Relaxed crystal structures

HfNi4Si2 (P42/mnm), relaxed in r2SCAN:
{"group": "P4_2/mnm", "cell": {"a": 6.895, "c": 3.631}, "sites": [["Hf", "2a", 0, 0, 0], ["Ni", "8i", 0.1594, 0.588, 0], ["Si", "4f", 0.2807, 0.2807, 0]]}

TiNi4As2 (P42/mnm), relaxed in r2SCAN:
{"group": "P4_2/mnm", "cell": {"a": 6.916, "c": 3.705}, "sites": [["Ti", "2a", 0, 0, 0], ["Ni", "8i", 0.1558, 0.5906, 0], ["As", "4f", 0.2834, 0.2834, 0]]}

MgNi4As2 (P42/mnm), relaxed in r2SCAN:
{"group": "P4_2/mnm", "cell": {"a": 7.145, "c": 3.644}, "sites": [["Mg", "2a", 0, 0, 0], ["Ni", "8i", 0.1652, 0.5783, 0], ["As", "4f", 0.2734, 0.2734, 0]]}

ScNi4Ge2 (P42/mnm), relaxed in r2SCAN:
{"group": "P4_2/mnm", "cell": {"a": 7.046, "c": 3.72}, "sites": [["Sc", "2a", 0, 0, 0], ["Ni", "8i", 0.1547, 0.5887, 0], ["Ge", "4f", 0.2817, 0.2817, 0]]}

ScNi4As2 (R-3m), relaxed in r2SCAN:
{"group": "R-3m", "cell": {"a": 3.941, "c": 20.891}, "sites": [["Sc", "3a", 0, 0, 0], ["Ni", "6c", 0, 0, 0.4342], ["Ni", "6c", 0, 0, 0.142], ["As", "6c", 0, 0, 0.2543]]}

ScNi4As2 (Cmmm), relaxed in r2SCAN:
{"group": "Cmmm", "cell": {"a": 3.838, "b": 12.992, "c": 3.829}, "sites": [["Sc", "2a", 0, 0, 0], ["Ni", "4j", 0, 0.1867, 0.5], ["Ni", "4i", 0, 0.3121, 0], ["As", "4j", 0, 0.4043, 0.5]]}
